Relaxed structures: P63/mmc Mg(10-10) on C2/m CuAl(10-1)

5 cells of Mg(10-10) on 2 of CuAl(10-1), with [2-42-3] along [010]; the film is strained by −0.2% and −3.0% in the plane and +1.0% along its normal. The learned potential PET-MAD placed the film on the substrate, for up to three pairs of terminations. DFT then relaxed up to 6 Å on each side of the interface, with the rest of the substrate held and the rest of the film rigid, and the same atoms of each slab alone.

The interface (Al40Cu40Mg50), relaxed in r2SCAN+rVV10:
130
Lattice="-8.1243 0 0 -4.0622 -9.7954 0 0 0 40.32" pbc="T T F"
Al -6.098 -3.396 7.134
Al -2.036 -3.396 7.134
Al -8.126 -1.6 7.619
Al -4.064 -1.6 7.619
Cu -8.126 -8.792 7.969
Cu -4.063 -8.792 7.969
Al -8.126 -6.192 8.382
Al -4.064 -6.192 8.382
Al -6.095 -0.074 8.716
Al -2.033 -0.074 8.716
Cu -10.156 -7.474 8.863
Cu -6.094 -7.474 8.863
Cu -10.157 -4.96 9.012
Cu -6.095 -4.96 9.012
Cu -6.096 -2.367 9.339
Cu -2.034 -2.367 9.339
Al -8.125 -3.714 9.755
Al -4.063 -3.714 9.755
Cu -8.126 -1.051 10.111
Cu -4.064 -1.051 10.111
Al -8.126 -8.345 10.35
Al -4.064 -8.345 10.35
Al -10.156 -6.456 11.065
Al -6.094 -6.456 11.065
Cu -6.094 -3.87 11.344
Cu -2.031 -3.87 11.344
Al -6.093 -1.145 11.607
Al -2.031 -1.145 11.607
Cu -8.126 -2.523 12.249
Cu -4.063 -2.523 12.249
Cu -8.126 -9.79 12.427
Cu -4.064 -9.79 12.427
Al -8.123 -4.897 12.39
Al -4.061 -4.897 12.39
Cu -8.124 -7.256 12.511
Cu -4.062 -7.256 12.511
Al -10.155 -8.583 13.194
Al -6.093 -8.583 13.194
Cu -10.155 -5.952 13.504
Cu -6.093 -5.952 13.504
Al -6.093 -3.359 13.716
Al -2.031 -3.359 13.716
Al -8.124 -1.517 14.477
Al -4.062 -1.517 14.477
Cu -8.124 -8.72 14.688
Cu -4.062 -8.72 14.688
Al -8.127 -6.052 15.022
Al -4.064 -6.061 15.03
Cu -10.151 -7.407 15.618
Cu -6.1 -7.391 15.639
Cu -6.091 -4.824 15.746
Al -10.144 -9.788 15.813
Al -6.103 -9.764 15.85
Cu -2.044 -4.841 15.775
Cu -2.04 -2.365 15.938
Cu -6.099 -2.372 15.953
Al -8.125 -3.718 16.664
Al -4.064 -3.689 16.733
Cu -4.1 -1.067 16.869
Cu -8.113 -1.008 16.872
Al -8.15 -8.2 17.083
Al -4.001 -8.248 17.092
Al -6.037 -6.158 17.737
Al -10.139 -6.333 17.764
Cu -2.036 -3.879 18.252
Cu -6.066 -3.718 18.285
Al -2.108 -1.337 18.304
Al -6.068 -1.212 18.447
Cu -8.197 -2.487 18.889
Al -6.047 -8.507 19.008
Cu -8.109 -9.73 19.087
Cu -4.05 -7.193 19.235
Cu -8.1 -7.24 19.334
Cu -8.129 -0.061 19.307
Al -8.059 -4.821 19.438
Al -4.067 -4.714 19.41
Cu -4.037 -2.32 19.626
Al -10.186 -8.495 19.733
Cu -10.149 -6.026 20.096
Cu -6.052 -5.996 20.117
Mg -7.079 -2.225 21.119
Mg -1.946 -1.007 21.127
Mg -1.8 -3.837 21.265
Mg -4.781 -0.302 21.571
Mg -6.587 -7.96 21.709
Mg -4.066 -6.155 21.785
Mg -11.815 -9.149 22.146
Mg -4.44 -3.141 22.299
Mg -9.399 -7.079 22.358
Mg -6.995 -5.028 22.364
Mg -8.642 -2.989 23.986
Mg -6.156 -1.193 24.128
Mg -7.746 -9.033 24.23
Mg -5.301 -7.044 24.327
Mg -2.847 -5.023 24.259
Mg -10.611 -8.015 25.12
Mg -8.167 -6.025 25.096
Mg -5.739 -4.075 25.13
Mg -3.304 -2.121 25.127
Mg -0.845 -0.176 25.099
Mg -6.543 -8 26.988
Mg -4.105 -6.041 26.988
Mg -9.792 -4.082 26.988
Mg -7.355 -2.123 26.988
Mg -4.918 -0.164 26.988
Mg -11.824 -8.98 27.918
Mg -9.387 -7.021 27.918
Mg -6.95 -5.062 27.918
Mg -4.513 -3.103 27.918
Mg -2.075 -1.144 27.918
Mg -7.76 -8.98 29.76
Mg -5.323 -7.021 29.76
Mg -2.886 -5.062 29.76
Mg -8.573 -3.103 29.76
Mg -6.135 -1.144 29.76
Mg -10.604 -8.002 30.653
Mg -8.167 -6.043 30.653
Mg -5.73 -4.084 30.653
Mg -3.293 -2.125 30.653
Mg -0.855 -0.166 30.653
Mg -6.543 -8.006 32.551
Mg -4.106 -6.047 32.551
Mg -9.793 -4.088 32.551
Mg -7.356 -2.129 32.551
Mg -4.918 -0.17 32.551
Mg -11.823 -8.984 33.376
Mg -9.385 -7.025 33.376
Mg -6.948 -5.066 33.376
Mg -4.511 -3.107 33.376
Mg -2.073 -1.148 33.376

The strained slab of P63/mmc Mg(10-10) alone (Mg50), relaxed in r2SCAN+rVV10:
50
Lattice="-8.1243 0 0 -4.0622 -9.7954 0 0 0 25.6" pbc="T T F"
Mg -6.552 -7.97 6.814
Mg -4.115 -6.011 6.814
Mg -9.802 -4.052 6.814
Mg -7.365 -2.093 6.814
Mg -4.928 -0.134 6.814
Mg -11.833 -8.95 7.645
Mg -9.396 -6.991 7.645
Mg -6.959 -5.032 7.645
Mg -4.521 -3.073 7.645
Mg -2.084 -1.113 7.645
Mg -7.772 -8.949 9.591
Mg -5.334 -6.99 9.591
Mg -2.897 -5.031 9.591
Mg -8.584 -3.072 9.591
Mg -6.147 -1.113 9.591
Mg -10.616 -7.97 10.492
Mg -8.178 -6.01 10.492
Mg -5.741 -4.051 10.492
Mg -3.304 -2.092 10.492
Mg -0.867 -0.133 10.492
Mg -6.554 -7.969 12.335
Mg -4.117 -6.01 12.335
Mg -1.68 -4.051 12.335
Mg -7.367 -2.092 12.335
Mg -4.929 -0.133 12.335
Mg -3.712 -8.95 13.264
Mg -9.399 -6.99 13.264
Mg -6.962 -5.031 13.264
Mg -4.524 -3.072 13.264
Mg -2.087 -1.113 13.264
Mg -7.772 -8.949 15.106
Mg -5.335 -6.99 15.106
Mg -2.897 -5.031 15.106
Mg -8.585 -3.072 15.106
Mg -6.147 -1.113 15.106
Mg -10.616 -7.971 16
Mg -8.179 -6.012 16
Mg -5.742 -4.053 16
Mg -3.304 -2.094 16
Mg -0.867 -0.135 16
Mg -6.555 -7.975 17.897
Mg -4.118 -6.016 17.897
Mg -9.805 -4.057 17.897
Mg -7.367 -2.098 17.897
Mg -4.93 -0.139 17.897
Mg -11.835 -8.954 18.722
Mg -9.397 -6.994 18.722
Mg -6.96 -5.035 18.722
Mg -4.522 -3.076 18.722
Mg -2.085 -1.117 18.722

The interface (Al40Cu40Mg50), relaxed in r2SCAN+rVV10:
130
Lattice="-8.1243 0 0 -4.0622 -9.7954 0 0 0 40.32" pbc="T T F"
Cu -6.094 -3.753 7.094
Cu -2.032 -3.753 7.094
Al -6.094 -1.251 7.605
Al -2.032 -1.251 7.605
Al -8.125 -4.965 7.787
Al -4.063 -4.965 7.787
Cu -8.124 -2.539 7.899
Cu -4.062 -2.539 7.899
Cu -8.125 -0.017 8.147
Cu -4.063 -0.017 8.147
Cu -8.124 -7.285 8.382
Cu -4.062 -7.285 8.382
Al -10.155 -8.527 8.747
Al -6.093 -8.527 8.747
Cu -10.156 -5.936 8.969
Cu -6.094 -5.936 8.969
Al -6.094 -3.475 9.447
Al -2.032 -3.475 9.447
Al -8.126 -1.575 10.11
Al -4.064 -1.575 10.11
Cu -8.125 -8.753 10.393
Cu -4.063 -8.753 10.393
Al -8.124 -6.023 10.564
Al -4.062 -6.023 10.564
Cu -10.156 -7.397 11.24
Cu -6.094 -7.397 11.24
Al -10.155 -9.788 11.363
Al -6.092 -9.788 11.363
Cu -10.157 -4.906 11.449
Cu -6.095 -4.906 11.449
Cu -6.093 -2.354 11.616
Cu -2.031 -2.354 11.616
Al -8.124 -3.678 12.205
Al -4.062 -3.678 12.205
Cu -8.124 -1.047 12.516
Cu -4.062 -1.047 12.516
Al -8.124 -8.25 12.727
Al -4.062 -8.25 12.727
Al -10.155 -6.408 13.488
Al -6.093 -6.408 13.488
Cu -6.093 -3.815 13.7
Cu -2.031 -3.815 13.7
Al -6.093 -1.184 14.01
Al -2.031 -1.184 14.01
Cu -8.133 -2.503 14.632
Cu -4.062 -2.49 14.688
Cu -8.129 -9.784 14.801
Cu -4.069 -9.755 14.77
Al -8.111 -4.874 14.798
Al -4.069 -4.865 14.833
Cu -8.131 -7.246 14.913
Cu -4.058 -7.242 14.943
Al -10.167 -8.606 15.579
Al -6.093 -8.57 15.567
Cu -10.168 -5.862 15.903
Cu -6.076 -5.942 15.922
Al -6.101 -3.328 16.124
Al -2.047 -3.323 16.168
Al -8.117 -1.432 16.769
Al -4.077 -1.478 16.944
Cu -8.11 -8.708 17.025
Cu -4.098 -8.712 17.109
Al -8.107 -6.081 17.322
Al -4.07 -6.057 17.468
Cu -10.151 -7.413 17.838
Al -6.158 -9.758 18.202
Cu -6.067 -4.804 18.191
Cu -6.111 -7.288 18.288
Cu -10.138 -4.903 18.333
Cu -6.064 -2.278 18.296
Cu -2.086 -2.353 18.397
Al -10.134 -9.696 18.49
Al -8.095 -3.494 18.699
Al -4.096 -3.592 19.099
Cu -8.172 -0.976 19.119
Al -8.049 -8.301 19.438
Cu -4.085 -1.121 19.53
Al -4.219 -8.313 19.586
Al -7.478 -5.728 20.061
Al -10.152 -6.842 20.163
Mg -4.407 -5.66 21.037
Mg -9.758 -4.037 20.983
Mg -6.774 -1.923 21.022
Mg -1.785 -0.89 21.127
Mg -8.786 -9.565 21.736
Mg -6.328 -7.754 21.7
Mg -4.139 -2.719 22.167
Mg -11.597 -8.514 22.347
Mg -6.752 -4.597 22.521
Mg -9.043 -6.618 22.598
Mg -8.664 -2.615 23.775
Mg -2.806 -4.721 24.074
Mg -6.087 -0.848 24.111
Mg -5.183 -6.617 24.235
Mg -7.617 -8.62 24.329
Mg -4.803 -9.593 25.062
Mg -3.211 -1.751 25.088
Mg -10.48 -7.623 25.17
Mg -8.043 -5.562 25.194
Mg -5.594 -3.676 25.151
Mg -8.873 -9.571 26.988
Mg -6.436 -7.612 26.988
Mg -3.998 -5.653 26.988
Mg -1.561 -3.694 26.988
Mg -7.248 -1.735 26.988
Mg -3.593 -8.592 27.918
Mg -9.28 -6.633 27.918
Mg -6.843 -4.674 27.918
Mg -4.406 -2.715 27.918
Mg -1.968 -0.756 27.918
Mg -7.653 -8.592 29.76
Mg -5.216 -6.633 29.76
Mg -2.779 -4.674 29.76
Mg -8.466 -2.715 29.76
Mg -6.028 -0.756 29.76
Mg -4.811 -9.573 30.654
Mg -10.498 -7.614 30.654
Mg -8.06 -5.655 30.654
Mg -5.623 -3.696 30.654
Mg -3.186 -1.737 30.654
Mg -8.874 -9.577 32.551
Mg -6.436 -7.618 32.551
Mg -3.999 -5.659 32.551
Mg -1.562 -3.7 32.551
Mg -7.249 -1.741 32.551
Mg -3.591 -8.597 33.376
Mg -9.278 -6.637 33.376
Mg -6.841 -4.678 33.376
Mg -4.404 -2.719 33.376
Mg -1.967 -0.76 33.376
